Relaxed point defects in InAl2AsP2 (Cmc21)

Each is one defect in a periodic cell, named by the atoms that it adds and removes. Nearby atoms may have rearranged, and its site needn't be the most stable one. Unless it was free, the lattice is the bulk crystal's, which may come from another functional.

Si in place of one P atom (Al16As8In8P15Si, charge +1), loosely relaxed in r2SCAN+rVV10:
48
Lattice="0 6.9134 -6.5534 0 6.9134 6.5534 12.0166 0 0" pbc="T T T"
P 9.901 5.785 -4.157
P 8.136 9.253 -4.152
P 2.168 5.824 -4.144
P 3.8 9.458 -4.13
As 6.033 5.691 -3.97
As 11.973 9.045 -3.982
In 0.041 4.689 -3.351
Al 2.073 8.075 -3.309
In 5.955 8.247 -3.313
Al 3.993 4.617 -3.243
Al 8.1 4.574 -3.236
Al 9.918 7.983 -3.236
P 2.18 8.034 -0.965
P 9.882 1.055 -0.877
P 8.11 4.526 -0.869
P 3.867 4.568 -0.881
P 9.888 7.967 -0.864
P 8.114 11.449 -0.871
P 3.866 11.484 -0.853
As 11.988 4.701 -0.754
P 2.181 1.1 -0.733
As 6.008 1.33 -0.698
As 6.033 8.238 -0.695
As 11.995 11.629 -0.63
In 5.995 5.704 -0.05
Al 2.044 5.855 -0.116
In 0.038 9.066 -0.087
In 11.993 2.194 -0.035
Al 8.098 2.341 0.025
Al 9.896 5.773 0.012
Al 3.944 9.273 -0.008
Al 8.124 9.269 0.028
In 6.002 12.625 -0.035
Al 2.077 12.694 0.048
Al 9.905 12.699 0.022
Al 3.954 2.422 0.075
Si 1.715 6.131 2.29
P 9.762 5.75 2.391
P 8.304 9.309 2.401
P 4.062 9.36 2.382
As 0.268 8.5 2.51
As 5.947 5.643 2.575
In 6.173 8.169 3.23
Al 8.006 4.516 3.312
In 11.897 4.643 3.289
Al 9.986 7.889 3.311
Al 3.802 4.787 3.352
Al 2.479 8.143 3.533

Si in place of one P atom (Al32As16In16P31Si, charge -1), relaxed in r2SCAN+rVV10:
96
Lattice="0 13.8267 0 -12.0166 6.9134 0 0 6.9134 13.1067" pbc="T T T"
Al -3.92 2.353 0.023
Al -9.928 5.818 0.016
Al -2.077 5.806 0.026
Al -8.091 9.281 0.02
Al -3.909 9.27 0.019
Al -2.082 12.726 0.016
Al -8.102 16.181 0.023
P -2.148 5.82 2.399
P -8.117 9.267 2.398
P -3.849 9.286 2.396
P -2.129 12.748 2.391
Si -9.838 12.759 2.371
P -8.136 16.233 2.401
P -3.869 16.198 2.399
P -9.868 19.669 2.394
As -0.013 2.156 2.587
As -5.996 5.603 2.574
As -5.977 12.499 2.586
As -12.011 16.001 2.583
In -5.987 8.148 3.213
In -11.956 11.659 3.192
In -6.016 15.056 3.21
In -12.011 18.54 3.215
Al -3.913 4.561 3.291
Al -9.928 8.036 3.28
Al -2.071 8.01 3.286
Al -8.08 11.462 3.311
Al -3.894 11.475 3.29
Al -9.916 14.949 3.306
Al -2.083 14.931 3.285
Al -8.082 18.408 3.29
P -2.132 7.995 5.673
P -8.126 11.451 5.698
P -3.857 11.457 5.672
P -9.873 14.937 5.691
P -2.14 14.914 5.666
P -8.141 18.376 5.672
P -3.862 18.372 5.673
P -9.871 21.838 5.666
As -0.005 4.77 5.847
As -5.995 8.229 5.844
As -6.005 15.138 5.843
As -12.009 18.604 5.845
In -6 12.587 6.508
In -12.012 16.049 6.5
In -0.001 16.059 6.486
In -5.998 19.507 6.492
Al -2.075 5.805 6.578
Al -8.082 9.268 6.575
Al -3.909 9.267 6.571
Al -9.929 12.726 6.554
Al -2.081 12.729 6.567
Al -8.091 16.184 6.575
Al -3.92 16.181 6.567
Al -9.922 19.649 6.564
P -9.87 12.749 8.943
P -2.141 12.751 8.942
P -8.136 16.196 8.948
P -3.859 16.205 8.948
P -9.87 19.66 8.94
P -8.132 23.117 8.949
P -3.861 9.289 8.952
P -2.136 19.663 8.958
As -5.999 12.525 9.133
As -12.014 15.974 9.12
As 0.001 15.979 9.11
As -5.996 19.439 9.113
Al -8.091 11.483 9.847
In -0.003 11.613 9.762
Al -9.924 14.937 9.848
In -5.996 15.075 9.785
Al -8.079 18.388 9.828
Al -9.925 21.86 9.827
In -6 21.983 9.788
In -12.007 25.442 9.773
Al -2.08 8.025 9.857
Al -3.914 11.479 9.851
Al -2.078 14.937 9.851
Al -3.916 18.393 9.851
P -2.133 8.005 12.232
P -8.144 11.461 12.225
P -3.864 11.457 12.227
P -9.875 14.923 12.228
P -2.13 14.912 12.228
P -8.136 18.365 12.185
P -3.868 18.375 12.227
P -9.87 21.844 12.185
As 0.001 11.689 12.366
As -6 15.143 12.407
As -6.009 22.048 12.409
As -12.012 25.505 12.399
In -6.004 12.588 13.057
In -12.012 16.065 13.074
In -6.022 19.49 13.071
Al -9.917 19.647 13.089
In -11.998 22.948 13.066

Si in place of one P atom (Al32As16In16P31Si, atomic moments summing to 0.5 μB), loosely relaxed in r2SCAN+rVV10:
96
Lattice="0 13.8267 0 -12.0166 6.9134 0 0 6.9134 13.1067" pbc="T T T"
Al -3.916 2.355 0.022
Al -9.924 5.817 0.02
Al -2.073 5.814 0.023
Al -8.091 9.28 0.019
Al -3.908 9.274 0.02
Al -2.087 12.729 0.018
Al -8.097 16.189 0.019
P -2.103 5.821 2.402
P -8.121 9.245 2.397
P -3.845 9.285 2.397
P -2.158 12.747 2.395
Si -9.834 12.793 2.355
P -8.132 16.238 2.398
P -3.865 16.194 2.398
P -9.87 19.647 2.397
As -5.972 5.601 2.571
As -12.014 9.04 2.573
As -6.036 12.517 2.569
As -12.007 15.995 2.57
In -5.976 8.142 3.221
In -11.95 11.587 3.237
In -0.008 11.615 3.217
In -6.014 15.072 3.225
Al -3.886 4.552 3.3
Al -9.921 8.005 3.292
Al -2.061 8.011 3.301
Al -3.925 11.467 3.299
Al -2.087 14.929 3.296
Al -9.9 14.969 3.331
Al -8.07 18.408 3.298
Al -8.097 11.401 3.35
P -2.129 8.004 5.679
P -8.126 11.451 5.711
P -3.863 11.463 5.673
P -9.866 14.944 5.706
P -2.134 14.92 5.67
P -8.131 18.384 5.674
P -3.853 18.372 5.676
P -9.867 21.836 5.67
As -5.995 8.235 5.842
As -6 15.144 5.848
As -12.01 18.607 5.84
As -12.012 11.681 5.859
In -5.992 12.6 6.521
In -12.009 16.058 6.505
In -5.991 19.513 6.499
In -12.009 22.964 6.5
Al -2.077 5.817 6.58
Al -8.083 9.264 6.585
Al -3.909 9.273 6.576
Al -9.921 12.739 6.574
Al -2.08 12.733 6.568
Al -8.083 16.196 6.583
Al -3.913 16.184 6.576
Al -9.92 19.646 6.565
P -2.138 12.747 8.942
P -9.87 19.659 8.939
P -3.859 9.289 8.953
P -9.868 12.749 8.953
P -8.133 16.195 8.951
P -3.857 16.202 8.953
P -2.132 19.66 8.956
P -8.129 23.115 8.953
As -5.996 12.527 9.139
As -12.01 15.973 9.121
As -5.993 19.438 9.118
As -12.014 22.89 9.119
Al -8.088 11.48 9.849
In -5.994 15.078 9.79
Al -8.08 18.387 9.823
In -12.015 18.523 9.762
Al -9.921 21.858 9.826
In -5.996 21.982 9.786
In -12.006 25.44 9.78
Al -2.078 8.023 9.854
Al -3.91 11.477 9.854
Al -9.92 14.937 9.852
Al -2.078 14.932 9.85
Al -3.912 18.39 9.851
P -2.133 8.005 12.229
P -8.141 11.467 12.226
P -3.858 11.46 12.231
P -9.87 14.921 12.229
P -2.131 14.916 12.228
P -8.131 18.361 12.183
P -3.87 18.377 12.228
P -9.867 21.855 12.185
As -5.998 15.147 12.41
As -12.014 18.599 12.376
As -6.005 22.055 12.408
As -12.014 25.512 12.404
In -6.021 19.5 13.05
In -6.001 12.593 13.053
In -12.009 16.057 13.058
Al -9.907 19.659 13.064
In -12 22.955 13.057
